Relaxed structures from a DFT study of one Ne atom in amorphous silicon oxycarbide with 9% C and no H (modelled as Si42C10O64)

They can include metastable forms, forms that only their symmetry keeps from distorting, and reference structures, such as a clean host or a free molecule. Many lattices were held, and may come from another functional. Learned potentials proposed many of the starting structures, and made any amorphous part.

A cell of the film with one added Ne (10 C, 1 Ne, 64 O and 42 Si atoms), relaxed in r2SCAN+rVV10:
117
Lattice="11.4653 -0.0098 0.0348 -0.0104 11.7536 -0.1837 0.0364 -0.1831 11.8966" pbc="T T T"
Si 0.87 6.273 -0.062
Si 11.271 8.879 -0.095
O 1.079 7.881 -0.025
Si 8.132 8.601 0.12
O 3.354 0.617 0.289
Si 2.552 3.962 0.335
Si 5.312 9.473 0.255
O 0.192 10.336 0.42
O 9.26 5.428 0.53
Si 5.577 3.948 0.597
O 1.128 3.342 0.829
Si 8.716 3.96 0.955
C 9.796 8.261 0.957
O 3.918 9.239 1.102
C 6.917 9.505 1.215
Si 9.988 6.474 1.54
C 3.899 3.936 1.596
C 7.879 1.157 1.676
C 0.275 5.889 1.673
C 7.03 4.081 1.783
Si 3.138 0.213 1.856
O 4.122 6.788 1.937
Si 0.366 10.891 1.914
O 11.168 0.596 2.025
Si 0.168 3.968 2.004
Si 7.492 11.173 2.01
C 9.941 3.245 2.125
O 1.95 10.981 2.145
O 9.079 10.812 2.207
O 4.551 11.42 2.206
Si 9.792 1.376 2.372
Si 3.753 8.297 2.416
O 6.798 6.864 2.485
Si 9.636 9.313 2.521
O 2.843 1.559 2.652
Si 6.967 2.475 2.739
Si 6.868 8.459 2.733
Si 3.897 5.406 2.753
O 2.155 8.123 2.864
Si 3.912 2.694 3.033
O 9.355 6.215 3.03
O 11.143 9.785 2.994
Si 6.738 5.374 3.131
Si 1.234 6.733 3.125
O 5.433 2.125 3.187
O 0.838 3.564 3.449
O 8.388 8.725 3.425
C 5.24 8.96 3.542
O 6.728 11.289 3.485
O 5.223 5.023 3.593
Si 5.167 10.793 3.561
Si 9.439 3.148 3.947
O 9.894 1.563 4.049
C 2.492 5.688 3.976
O 7.814 2.907 4.078
O 0.045 6.794 4.274
O 3.265 3.175 4.472
Si 10.085 6.021 4.481
Si 1.891 4.064 4.574
O 7.426 5.439 4.604
O 10.032 4.398 4.802
O 4.178 11.232 4.774
O 4.601 6.98 5.122
Si 5.492 8.284 5.239
Si 3.09 6.607 5.461
O 9.338 6.749 5.703
O 6.958 7.795 5.711
Si 7.758 6.396 5.862
O 2.164 7.91 5.878
O 1.148 4.11 6.035
Si 4.145 10.656 6.295
O 4.976 9.272 6.389
Ne 2.448 1.39 6.616
O 3.395 5.773 6.832
O 2.683 10.302 6.894
O 7.512 5.609 7.237
Si 1.994 8.857 7.218
O 5.033 -0.038 7.273
Si 0.907 4.47 7.607
O 0.474 9.173 7.686
O 1.267 6.015 8.035
O 10.845 4.554 8.195
Si 2.84 6.374 8.241
O 2.847 7.997 8.363
O 1.912 3.507 8.458
O 10.3 7.305 8.51
O 9.494 10.054 8.606
Si 5.807 0.054 8.661
O 6.633 1.437 8.684
Si 10.669 8.879 8.715
O 4.581 3.073 8.844
Si 7.472 5.352 8.829
O 6.88 10.63 8.777
O 7.016 3.877 9.249
Si 10.436 5.819 9.206
Si 3.237 3.782 9.363
O 3.472 5.421 9.378
O 6.38 6.401 9.412
Si 6.009 2.672 9.531
O 8.897 5.511 9.56
Si 8.271 10.531 9.632
O 4.568 0.211 9.72
O 11.1 8.968 10.251
O 11.369 5.796 10.577
O 8.312 0.169 10.744
O 8.266 9.279 10.654
O 3.034 3.105 10.827
Si 6.096 6.599 10.992
O 5.25 7.987 11.149
Si 4.772 0.474 11.309
C 5.919 2.065 11.373
O 5.45 10.776 11.501
O 8.639 2.766 11.553
O 5.559 5.153 11.569
Si 7.736 1.398 11.724
O 2.314 5.325 11.749
O 7.508 6.975 11.695

A cell of the film with one added Ne (10 C, 1 Ne, 64 O and 42 Si atoms), relaxed in r2SCAN+rVV10:
117
Lattice="11.471 -0.129 0.153 -0.1281 11.8684 0.2918 0.1527 0.2932 11.757" pbc="T T T"
Si 3.898 5.397 0.279
O 10.326 5.033 0.419
O 3.347 6.893 0.435
O 7.369 7.139 0.365
Si 11.143 6.387 0.537
O 10.116 7.542 1.08
Si 3.74 8.255 1.206
O 6.811 0.233 1.366
O 8.408 3.701 1.434
O 0.84 6.32 1.472
O 4.144 4.667 1.719
O 5.286 8.077 1.743
Si 6.77 7.364 1.863
Ne 2.991 1.699 2.025
O 2.542 8.279 2.338
Si 8.253 4.666 2.748
Si 1.307 7.222 2.716
Si 9.702 7.355 2.662
C 6.644 5.713 2.788
O 9.486 5.732 2.871
Si 5.09 4.766 3.058
C 8.036 8.039 3.227
Si 6.837 11.733 3.249
O 8.255 10.92 3.389
O 0.027 11.437 3.521
O 5.511 3.315 3.646
C 11.289 7.971 3.555
O 5.624 10.632 3.591
O 1.79 6.056 3.743
O 8.453 3.596 3.95
Si 0.027 9.884 4.04
O 10.289 1.531 4.15
Si 6.854 6.87 4.221
O 4.266 5.495 4.28
Si 8.385 9.547 4.303
Si 0.084 0.701 4.434
C 7.162 1.114 4.473
O 5.622 7.942 4.467
Si 8.822 2.164 4.614
O 4.227 1.334 4.694
O 1.59 1.255 4.753
Si 2.949 6.205 4.849
Si 5.591 9.55 4.836
Si 5.58 2.237 4.865
O 1.454 9.904 4.917
O 3.025 7.805 5.113
C 9.975 9.476 5.224
Si 10.672 7.703 5.342
O 7.115 5.924 5.521
O 9.677 6.429 5.62
Si 2.927 1.257 5.677
C 7.148 9.828 5.71
Si 1.978 8.755 5.934
O 4.43 9.945 5.899
O 9.157 2.561 6.148
Si 7.187 11.645 6.14
O 2.453 5.601 6.273
O 11.118 11.731 6.318
O 5.375 2.992 6.379
Si 8.353 6.12 6.544
C 0.495 7.847 6.494
O 2.866 2.567 6.649
Si 9.911 10.69 6.614
O 6.097 0.107 6.849
O 8.656 11.706 6.837
O 3.241 11.989 7.098
Si 1.268 6.272 7.158
O 8.06 7.569 7.21
Si 7.061 8.807 7.282
O 11.5 5.104 7.377
O 5.514 8.217 7.443
O 2.732 9.008 7.371
Si 4.311 9.327 7.449
Si 4.171 2.91 7.577
Si 8.995 2.96 7.675
C 8.681 4.836 7.85
O 10.094 9.758 7.917
Si 4.616 11.966 8.045
Si 11.007 8.44 8.094
O 7.752 2.082 8.248
Si 10.3 5.533 8.399
O 10.316 2.594 8.59
O 3.564 4.018 8.636
O 1.837 6.664 8.644
O 10.192 7.133 8.637
O 7.35 9.673 8.651
C 4.834 1.593 8.786
C 4.635 10.382 8.984
O 0.548 9.038 9.079
Si 6.508 2.292 9.268
O 6.319 3.928 9.268
Si 7.588 4.953 9.357
O 7.204 6.508 9.56
O 1.193 3.34 9.661
Si 1.485 7.875 9.687
O 10.771 4.875 9.769
Si 6.235 9.936 9.812
Si 11.066 3.282 9.866
Si 2.723 3.742 10.019
O 2.74 8.734 10.144
Si 3.873 1.09 10.349
Si 3.427 10.16 10.43
O 5.849 8.508 10.505
O 2.736 11.661 10.453
O 7.023 1.732 10.719
O 8.337 4.499 10.706
O 0.608 7.211 10.828
O 3.168 2.427 10.857
Si 6.506 7.094 10.885
O 6.73 10.969 10.989
O 2.998 4.946 11.063
O 10.329 2.898 11.28
O 5.503 5.911 11.344
O 4.875 0.601 11.526
Si 6.481 0.452 11.571
Si 9.432 4.165 11.838
O 3.876 9.859 11.998

A cell of the film with one added Ne (10 C, 1 Ne, 64 O and 42 Si atoms), relaxed in r2SCAN+rVV10:
117
Lattice="11.471 -0.129 0.153 -0.1281 11.8684 0.2918 0.1527 0.2932 11.757" pbc="T T T"
Si 3.899 5.396 0.28
O 10.333 5.026 0.422
O 3.349 6.892 0.435
O 7.37 7.139 0.364
Si 11.146 6.382 0.536
O 10.117 7.537 1.079
Si 3.742 8.254 1.206
O 6.816 0.231 1.365
O 8.408 3.7 1.433
O 0.845 6.32 1.47
O 4.145 4.664 1.72
O 5.288 8.077 1.742
Si 6.772 7.363 1.862
Ne 1.182 3.222 1.998
O 2.546 8.277 2.339
Si 8.255 4.664 2.748
Si 1.31 7.22 2.716
Si 9.705 7.352 2.661
C 6.646 5.713 2.786
O 9.488 5.73 2.872
Si 5.093 4.766 3.057
C 8.038 8.037 3.227
Si 6.84 11.731 3.248
O 8.258 10.919 3.39
O 0.027 11.434 3.518
O 5.517 3.317 3.647
C 11.291 7.968 3.555
O 5.627 10.63 3.59
O 1.793 6.051 3.741
O 8.454 3.595 3.95
Si 0.028 9.882 4.039
O 10.289 1.53 4.148
Si 6.856 6.868 4.22
O 4.269 5.494 4.281
Si 8.387 9.546 4.302
Si 0.084 0.7 4.43
C 7.163 1.112 4.472
O 5.624 7.941 4.466
Si 8.822 2.163 4.614
O 1.591 1.256 4.746
O 4.224 1.339 4.684
Si 2.95 6.203 4.848
Si 5.594 9.548 4.835
Si 5.581 2.236 4.863
O 1.455 9.903 4.916
O 3.025 7.803 5.11
C 9.977 9.474 5.224
Si 10.673 7.701 5.341
O 7.117 5.922 5.52
O 9.679 6.427 5.619
Si 2.928 1.258 5.672
C 7.15 9.826 5.71
Si 1.979 8.753 5.933
O 4.432 9.943 5.898
O 9.159 2.559 6.148
Si 7.189 11.644 6.139
O 2.455 5.6 6.273
O 11.12 11.731 6.315
O 5.373 2.988 6.379
Si 8.355 6.118 6.544
C 0.496 7.845 6.494
O 2.865 2.567 6.647
Si 9.914 10.689 6.613
O 6.099 0.106 6.849
O 8.659 11.705 6.836
O 3.245 11.99 7.092
Si 1.269 6.27 7.157
O 8.062 7.567 7.209
Si 7.063 8.805 7.282
O 11.502 5.102 7.377
O 5.516 8.215 7.442
O 2.734 9.007 7.369
Si 4.313 9.325 7.448
Si 4.169 2.907 7.577
Si 8.997 2.958 7.675
C 8.683 4.834 7.85
O 10.097 9.757 7.915
Si 4.617 11.966 8.043
Si 11.009 8.438 8.093
O 7.753 2.081 8.247
Si 10.302 5.53 8.399
O 10.317 2.591 8.589
O 3.562 4.012 8.638
O 1.839 6.663 8.643
O 10.195 7.13 8.637
O 7.351 9.67 8.65
C 4.833 1.592 8.787
C 4.636 10.381 8.982
O 0.549 9.036 9.079
Si 6.508 2.291 9.268
O 6.321 3.927 9.269
Si 7.59 4.952 9.357
O 7.203 6.506 9.559
O 1.194 3.332 9.667
Si 1.487 7.873 9.686
O 10.774 4.872 9.769
Si 6.236 9.934 9.811
Si 11.066 3.277 9.867
Si 2.723 3.738 10.024
O 2.742 8.732 10.144
Si 3.874 1.088 10.351
Si 3.428 10.158 10.43
O 5.849 8.507 10.503
O 2.737 11.659 10.454
O 7.024 1.73 10.718
O 8.34 4.503 10.707
O 0.608 7.208 10.826
O 3.171 2.425 10.865
Si 6.506 7.093 10.884
O 6.732 10.967 10.988
O 2.997 4.944 11.064
O 10.327 2.894 11.279
O 5.503 5.909 11.344
O 4.878 0.598 11.527
Si 6.484 0.45 11.57
Si 9.434 4.163 11.839
O 3.877 9.857 11.998

A cell of the film with one added Ne (10 C, 1 Ne, 64 O and 42 Si atoms), relaxed in r2SCAN+rVV10:
117
Lattice="11.471 -0.129 0.153 -0.1281 11.8684 0.2918 0.1527 0.2932 11.757" pbc="T T T"
Si 3.9 5.397 0.279
O 10.32 5.039 0.415
O 3.348 6.892 0.437
O 7.37 7.142 0.365
Si 11.142 6.389 0.536
O 10.117 7.546 1.08
Si 3.74 8.255 1.206
O 6.815 0.232 1.364
O 8.409 3.701 1.434
O 0.838 6.318 1.472
O 4.146 4.665 1.719
O 5.286 8.077 1.743
Si 6.771 7.366 1.863
O 2.541 8.279 2.336
Ne 2.901 11.486 2.561
Si 8.255 4.667 2.748
Si 1.307 7.221 2.715
Si 9.704 7.356 2.662
C 6.647 5.714 2.786
O 9.488 5.733 2.87
Si 5.093 4.768 3.057
C 8.038 8.039 3.227
Si 6.84 11.733 3.247
O 8.259 10.921 3.389
O 0.022 11.435 3.521
O 5.517 3.319 3.647
C 11.29 7.97 3.556
O 5.63 10.631 3.589
O 1.792 6.054 3.74
O 8.455 3.598 3.951
Si 0.026 9.883 4.04
O 10.289 1.532 4.152
Si 6.856 6.87 4.22
O 4.269 5.496 4.279
Si 8.386 9.548 4.303
Si 0.083 0.7 4.433
C 7.164 1.114 4.471
O 5.624 7.942 4.467
Si 8.822 2.166 4.615
O 1.59 1.256 4.747
O 4.226 1.338 4.684
Si 2.949 6.205 4.847
Si 5.594 9.549 4.835
Si 5.582 2.237 4.863
O 1.454 9.905 4.916
O 3.024 7.806 5.109
C 9.976 9.474 5.225
Si 10.672 7.702 5.342
O 7.117 5.923 5.52
O 9.678 6.428 5.619
Si 2.929 1.257 5.671
C 7.149 9.828 5.71
Si 1.978 8.755 5.933
O 4.431 9.945 5.896
O 9.16 2.561 6.149
Si 7.188 11.646 6.139
O 2.454 5.601 6.272
O 11.12 11.731 6.318
O 5.374 2.99 6.378
Si 8.354 6.12 6.543
C 0.496 7.846 6.494
O 2.866 2.567 6.644
Si 9.913 10.69 6.615
O 6.098 0.108 6.848
O 8.658 11.707 6.836
O 3.245 11.99 7.091
Si 1.269 6.271 7.157
O 8.061 7.568 7.209
Si 7.063 8.807 7.281
O 11.501 5.103 7.375
O 5.516 8.216 7.441
O 2.733 9.008 7.369
Si 4.313 9.327 7.446
Si 4.169 2.909 7.575
Si 8.996 2.96 7.675
C 8.683 4.836 7.849
O 10.096 9.758 7.917
Si 4.617 11.967 8.042
Si 11.009 8.44 8.093
O 7.751 2.082 8.245
Si 10.301 5.532 8.398
O 10.315 2.593 8.591
O 3.561 4.014 8.635
O 1.838 6.663 8.643
O 10.194 7.132 8.637
O 7.352 9.672 8.649
C 4.832 1.593 8.785
C 4.636 10.382 8.981
O 0.55 9.037 9.078
Si 6.507 2.293 9.266
O 6.318 3.929 9.266
Si 7.588 4.952 9.356
O 7.206 6.507 9.561
O 1.194 3.334 9.664
Si 1.487 7.874 9.685
O 10.774 4.874 9.768
Si 6.236 9.935 9.81
Si 11.066 3.281 9.866
Si 2.724 3.739 10.021
O 2.743 8.732 10.141
Si 3.873 1.088 10.349
Si 3.429 10.159 10.428
O 5.85 8.508 10.501
O 2.736 11.659 10.453
O 7.022 1.731 10.716
O 8.336 4.495 10.704
O 0.61 7.212 10.828
O 3.172 2.426 10.862
Si 6.507 7.095 10.884
O 6.733 10.968 10.988
O 2.999 4.945 11.062
O 10.33 2.9 11.281
O 5.504 5.912 11.344
O 4.877 0.596 11.523
Si 6.483 0.451 11.569
Si 9.431 4.166 11.838
O 3.878 9.856 11.995

A cell of the film with one added Ne (10 C, 1 Ne, 64 O and 42 Si atoms), relaxed in r2SCAN+rVV10:
117
Lattice="11.471 -0.129 0.153 -0.1281 11.8684 0.2918 0.1527 0.2932 11.757" pbc="T T T"
Si 3.901 5.4 0.275
O 10.342 5.02 0.42
O 3.351 6.896 0.431
O 7.372 7.144 0.359
Si 11.15 6.38 0.533
Ne 10.611 10.495 0.907
O 10.117 7.531 1.072
Si 3.743 8.259 1.201
O 6.817 0.235 1.361
O 8.41 3.702 1.429
O 0.848 6.322 1.468
O 4.147 4.669 1.715
O 5.29 8.081 1.738
Si 6.773 7.368 1.857
O 2.547 8.282 2.334
Si 8.256 4.667 2.743
Si 1.312 7.225 2.711
Si 9.706 7.354 2.656
C 6.648 5.716 2.781
O 9.49 5.732 2.87
Si 5.094 4.77 3.052
C 8.04 8.04 3.221
Si 6.841 11.734 3.243
O 8.26 10.923 3.385
C 11.292 7.972 3.549
O 0.028 11.44 3.517
O 5.516 3.32 3.642
O 5.628 10.634 3.586
O 1.794 6.06 3.74
O 8.454 3.596 3.944
Si 0.029 9.886 4.033
O 10.29 1.534 4.148
Si 6.857 6.871 4.215
O 4.271 5.499 4.275
Si 8.388 9.549 4.297
Si 0.085 0.703 4.43
C 7.164 1.115 4.468
O 5.626 7.944 4.463
Si 8.822 2.166 4.609
O 1.592 1.258 4.746
O 4.226 1.341 4.682
Si 2.953 6.208 4.845
Si 5.595 9.552 4.83
Si 5.582 2.24 4.859
O 1.456 9.906 4.91
O 3.029 7.809 5.109
C 9.978 9.477 5.219
Si 10.675 7.705 5.336
O 7.12 5.925 5.515
O 9.681 6.431 5.616
Si 2.93 1.261 5.67
C 7.151 9.829 5.706
Si 1.98 8.758 5.929
O 4.434 9.948 5.893
O 9.156 2.564 6.143
Si 7.189 11.647 6.135
O 2.458 5.605 6.269
O 11.122 11.733 6.315
O 5.375 2.992 6.374
Si 8.357 6.122 6.54
C 0.498 7.849 6.489
O 2.867 2.57 6.643
Si 9.914 10.691 6.61
O 6.1 0.109 6.845
O 8.659 11.708 6.832
O 3.246 11.993 7.09
Si 1.272 6.275 7.153
O 8.062 7.57 7.206
Si 7.064 8.809 7.277
O 11.505 5.105 7.373
O 5.516 8.22 7.438
O 2.733 9.014 7.365
Si 4.313 9.331 7.444
Si 4.171 2.912 7.572
Si 8.997 2.962 7.67
C 8.685 4.838 7.846
O 10.095 9.758 7.911
Si 4.619 11.97 8.04
Si 11.01 8.441 8.089
O 7.754 2.084 8.244
Si 10.304 5.533 8.394
O 10.319 2.594 8.582
O 3.564 4.017 8.633
O 1.842 6.668 8.638
O 10.196 7.133 8.633
O 7.352 9.674 8.646
C 4.835 1.597 8.783
C 4.636 10.386 8.979
O 0.548 9.039 9.076
Si 6.51 2.295 9.265
O 6.324 3.932 9.267
Si 7.592 4.957 9.354
O 7.203 6.511 9.554
O 1.195 3.336 9.661
Si 1.488 7.877 9.683
O 10.775 4.873 9.763
Si 6.236 9.938 9.807
Si 11.067 3.279 9.86
Si 2.725 3.743 10.018
O 2.741 8.738 10.14
Si 3.876 1.093 10.346
Si 3.428 10.164 10.426
O 2.737 11.665 10.448
O 5.849 8.511 10.499
O 7.025 1.734 10.715
O 8.343 4.511 10.704
O 0.612 7.208 10.822
O 3.174 2.43 10.859
Si 6.508 7.097 10.879
O 6.734 10.972 10.984
O 2.999 4.949 11.058
O 10.325 2.893 11.271
O 5.505 5.914 11.34
O 4.879 0.602 11.523
Si 6.485 0.454 11.566
Si 9.436 4.164 11.834
O 3.878 9.862 11.993

A cell of the film with one added Ne (10 C, 1 Ne, 64 O and 42 Si atoms), relaxed in r2SCAN+rVV10:
117
Lattice="11.471 -0.129 0.153 -0.1281 11.8684 0.2918 0.1527 0.2932 11.757" pbc="T T T"
Si 3.904 5.381 0.3
O 10.329 5.015 0.441
O 7.375 7.124 0.385
O 3.353 6.877 0.458
Si 11.146 6.368 0.556
O 10.12 7.523 1.101
Si 3.747 8.242 1.224
O 6.816 0.214 1.384
O 8.412 3.682 1.454
O 0.845 6.306 1.49
O 4.148 4.651 1.741
O 5.292 8.061 1.764
Si 6.775 7.346 1.883
O 2.546 8.274 2.351
Si 1.317 7.211 2.73
Si 9.708 7.335 2.683
Si 8.258 4.645 2.768
C 6.65 5.694 2.807
O 9.491 5.712 2.893
Si 5.096 4.749 3.079
C 8.041 8.019 3.248
Si 6.84 11.712 3.267
O 8.258 10.9 3.409
O 0.031 11.413 3.537
C 11.295 7.949 3.576
O 5.628 10.611 3.609
O 5.517 3.297 3.664
O 1.817 6.048 3.748
O 8.458 3.575 3.969
Si 0.031 9.862 4.06
O 10.276 1.491 4.166
Si 6.859 6.85 4.241
O 4.279 5.475 4.308
Si 8.389 9.528 4.322
Si 0.082 0.676 4.451
C 7.16 1.093 4.492
O 5.627 7.922 4.487
Si 8.82 2.14 4.634
O 4.222 1.321 4.703
Ne 0.212 3.999 4.716
O 1.588 1.236 4.767
Si 5.579 2.217 4.881
Si 2.961 6.192 4.868
Si 5.595 9.53 4.854
O 1.458 9.885 4.936
O 3.033 7.791 5.138
C 9.979 9.455 5.244
Si 10.677 7.683 5.363
O 7.122 5.903 5.54
O 9.685 6.407 5.641
Si 2.926 1.239 5.691
C 7.151 9.808 5.73
O 4.435 9.927 5.918
Si 1.982 8.739 5.957
O 9.16 2.539 6.167
Si 7.189 11.625 6.159
O 2.452 5.584 6.287
O 11.122 11.71 6.338
O 5.372 2.97 6.396
C 0.499 7.829 6.516
Si 8.359 6.101 6.564
Si 9.914 10.67 6.634
O 2.864 2.549 6.665
O 8.659 11.687 6.854
O 3.245 11.973 7.113
Si 1.274 6.256 7.179
O 8.064 7.55 7.228
O 5.972 11.957 7.161
Si 7.065 8.788 7.301
O 11.507 5.089 7.409
O 2.735 8.995 7.393
O 5.517 8.198 7.463
Si 4.316 9.31 7.468
Si 4.169 2.891 7.594
Si 9 2.942 7.693
C 8.687 4.818 7.87
O 10.096 9.74 7.938
Si 11.011 8.423 8.115
Si 4.618 11.95 8.063
O 7.755 2.066 8.267
Si 10.303 5.516 8.424
O 10.32 2.576 8.608
O 3.563 3.998 8.654
O 1.848 6.65 8.663
O 10.195 7.116 8.661
O 7.353 9.655 8.669
C 4.835 1.577 8.805
C 4.639 10.365 9.002
O 0.552 9.021 9.099
Si 6.509 2.276 9.286
O 6.321 3.913 9.287
Si 7.591 4.935 9.377
O 7.209 6.49 9.581
O 1.196 3.323 9.684
Si 1.49 7.858 9.707
O 10.771 4.856 9.794
Si 6.239 9.919 9.83
Si 11.068 3.263 9.887
Si 2.726 3.725 10.04
O 2.743 8.718 10.168
Si 3.876 1.074 10.369
Si 3.432 10.145 10.449
O 5.855 8.491 10.524
O 2.739 11.644 10.473
O 7.025 1.716 10.737
O 8.339 4.481 10.727
O 0.61 7.191 10.845
O 3.172 2.412 10.88
Si 6.512 7.078 10.905
O 6.735 10.954 11.006
O 3.004 4.931 11.081
O 10.33 2.878 11.3
O 5.508 5.895 11.365
O 4.879 0.585 11.546
Si 6.485 0.436 11.589
Si 9.435 4.147 11.858
O 3.888 9.844 12.014

A cell of the film with one added Ne (10 C, 1 Ne, 64 O and 42 Si atoms), relaxed in r2SCAN+rVV10:
117
Lattice="11.471 -0.129 0.153 -0.1281 11.8684 0.2918 0.1527 0.2932 11.757" pbc="T T T"
Si 3.903 5.411 0.262
O 7.374 7.156 0.347
O 10.331 5.047 0.402
O 3.352 6.907 0.419
Si 11.148 6.401 0.519
O 10.121 7.556 1.062
Si 3.745 8.269 1.189
O 6.819 0.247 1.348
O 8.412 3.716 1.415
O 0.845 6.334 1.455
O 4.149 4.68 1.702
O 5.291 8.091 1.726
Si 6.775 7.38 1.845
O 2.548 8.292 2.321
Si 9.707 7.369 2.644
Si 8.257 4.681 2.729
Si 1.312 7.236 2.699
C 6.649 5.728 2.769
O 9.49 5.747 2.853
Si 5.095 4.781 3.04
C 8.041 8.053 3.209
Si 6.842 11.747 3.231
O 8.261 10.934 3.372
C 11.294 7.984 3.538
O 0.03 11.45 3.503
O 5.518 3.331 3.629
O 5.63 10.646 3.573
O 1.795 6.069 3.725
O 8.457 3.61 3.93
Si 0.031 9.897 4.023
O 10.291 1.545 4.132
Si 6.858 6.884 4.202
O 4.272 5.509 4.263
Si 8.39 9.562 4.285
Si 0.086 0.715 4.416
O 5.627 7.957 4.449
C 7.165 1.128 4.455
Si 8.824 2.179 4.596
O 1.593 1.269 4.733
O 4.227 1.352 4.67
Si 5.583 2.251 4.846
Si 2.954 6.22 4.831
Si 5.596 9.564 4.818
O 1.457 9.918 4.899
O 3.029 7.82 5.095
C 9.979 9.489 5.207
Si 10.676 7.717 5.324
O 7.12 5.939 5.503
O 9.682 6.443 5.602
Si 2.93 1.272 5.658
C 7.152 9.842 5.693
Si 1.982 8.769 5.917
O 4.435 9.959 5.881
O 9.16 2.577 6.129
Si 7.191 11.66 6.122
O 2.458 5.616 6.256
O 11.122 11.746 6.301
O 5.376 3.005 6.361
Si 8.357 6.136 6.526
C 0.499 7.861 6.477
O 2.868 2.581 6.631
Si 9.915 10.704 6.597
O 3.374 0.136 6.787
O 6.101 0.122 6.832
O 8.66 11.721 6.82
Si 1.272 6.286 7.14
O 8.065 7.584 7.192
Si 7.066 8.822 7.265
O 11.504 5.118 7.36
O 5.519 8.231 7.425
O 2.736 9.023 7.353
Si 4.316 9.341 7.431
Si 4.172 2.923 7.559
Si 8.997 2.978 7.655
C 8.684 4.852 7.831
O 10.098 9.771 7.898
Si 4.62 11.981 8.027
Si 11.012 8.454 8.076
O 7.756 2.097 8.23
Si 10.304 5.547 8.381
O 10.318 2.616 8.569
O 3.566 4.03 8.619
O 1.842 6.679 8.626
O 10.197 7.147 8.62
O 7.355 9.687 8.633
C 4.837 1.608 8.77
C 4.64 10.396 8.965
O 0.552 9.052 9.062
Si 6.512 2.307 9.25
O 6.323 3.944 9.251
Si 7.591 4.969 9.339
Ne 0.046 12.087 9.316
O 7.207 6.524 9.542
O 1.197 3.352 9.645
Si 1.49 7.889 9.669
Si 11.069 3.297 9.847
O 10.776 4.891 9.752
Si 6.239 9.951 9.794
Si 2.726 3.755 10.004
O 2.745 8.748 10.126
Si 3.878 1.104 10.334
Si 3.434 10.174 10.413
O 2.743 11.674 10.439
O 5.853 8.523 10.487
O 7.028 1.746 10.7
O 8.341 4.517 10.688
O 3.171 2.441 10.844
O 0.612 7.225 10.81
Si 6.51 7.11 10.867
O 3.002 4.96 11.045
O 6.734 10.984 10.972
O 10.331 2.912 11.26
O 5.508 5.926 11.327
O 4.881 0.618 11.512
Si 6.487 0.468 11.554
Si 9.436 4.18 11.82
O 3.881 9.872 11.981

A cell of the film with one added Ne (10 C, 1 Ne, 64 O and 42 Si atoms), relaxed in r2SCAN+rVV10:
117
Lattice="11.7218 -0.2661 -0.0354 -0.2665 11.6506 -0.3247 -0.0356 -0.3248 11.7668" pbc="T T T"
Si 9.35 10.248 -0.11
O 9.824 6.559 0.362
O 7.29 6.343 0.945
Si 1.516 8.666 0.968
Si 8.969 3.238 1.126
O 10.185 2.162 1.187
O 1.46 10.22 1.391
Si 6.447 1.574 1.508
O 2.945 8.051 1.516
O 9.257 10.095 1.506
Si 1.719 0.16 1.552
Si 8.811 6.286 1.631
O 0.258 7.969 1.713
O 7.622 2.623 1.754
O 6.932 0.14 2.058
O 0.387 0.865 2.129
O 2.931 0.846 2.309
Si 11.167 1.829 2.406
O 5.179 2.037 2.39
C 9.214 4.605 2.429
O 0.118 3.551 2.824
C 9.251 7.555 2.906
Si 8.686 9.424 2.882
Si 11.128 7.448 3.038
O 7.052 9.674 3.01
Si 3.322 8.03 3.097
Si 6.255 11.095 3.144
Si 4.164 1.129 3.279
O 4.632 11.337 3.258
Si 10.884 4.467 3.421
O 11.546 5.938 3.537
O 10.144 1.382 3.575
O 4.796 8.456 3.627
O 2.964 6.595 3.752
O 2.421 9.156 3.757
O 6.849 7.054 3.912
O 9.243 10.297 4.142
Si 8.488 4.01 4.181
O -0.134 8.802 4.175
O 1.128 11.226 4.287
O 7.626 2.642 4.361
Si 8.379 6.862 4.449
O 3.721 1.995 4.586
Si 1.179 9.632 4.599
O 7.021 0.169 4.838
Si 5.717 7.808 4.794
C 10.175 3.773 4.998
Si 10.448 1.987 5.059
O 0.295 1.879 5.337
O 2.83 4.536 5.265
Si 3.126 6.133 5.311
O 5.338 3.936 5.353
Si 7.588 1.504 5.537
C 8.017 5.298 5.492
O 8.989 7.946 5.477
Si 3.848 3.293 5.559
Si 9.396 10.92 5.638
Si 0.758 0.416 5.823
C 4.857 6.631 5.9
O 6.539 8.746 5.888
O 10.976 10.878 5.992
Si 6.097 5.196 6.091
C 9.274 1.071 6.16
O 1.457 9.471 6.172
O 2.057 6.935 6.28
Ne 4.551 -0.282 6.6
Si 9.565 4.551 6.574
Si 8.025 8.595 6.593
O 6.674 2.093 6.752
O 8.596 10.084 6.803
O 1.723 0.614 7.083
O 3.534 2.882 7.096
Si 2.029 8.344 7.151
O 10.86 5.262 7.367
O 3.599 8.652 7.523
Si 4.593 7.374 7.599
O 8.224 7.487 7.777
Si 9.681 1.658 7.866
C 6.258 4.877 7.93
Si 7.037 3.156 7.953
C 8.893 3.383 7.963
O 1.345 4.09 8.036
O 11.317 1.58 8.063
Si 2.684 3.241 8.44
O 3.776 6.225 8.435
Si 0.973 1.02 8.46
O 5.944 7.559 8.498
O 1.119 8.421 8.48
Si 0.148 5.017 8.618
Si 7.206 6.449 8.554
O 0.434 11.327 8.999
O 9.07 0.766 9.089
Si 4.761 5.148 9.146
O 2.064 1.956 9.207
O 6.463 2.414 9.29
O 1.005 6.101 9.447
O 3.771 3.906 9.459
Si 9.206 4.054 9.708
O 10.841 4.184 9.737
Si 0.619 7.619 9.792
O 10.724 7.367 9.903
C 8.186 5.776 10.017
O 5.393 5.867 10.5
Si 9.458 1.002 10.67
Si 9.385 7.032 10.749
O 11.081 0.944 10.798
Si 6.864 2.502 10.847
Si 0.291 -0.116 10.874
C 8.711 2.721 11.011
O 1.359 8.132 11.137
O 8.725 8.515 11.054
O 10.878 10.051 11.167
Si 6.777 5.419 11.263
O 8.879 -0.339 11.46
O 6.353 3.875 11.535
O 1.645 0.12 11.723
O 6.182 1.268 11.661
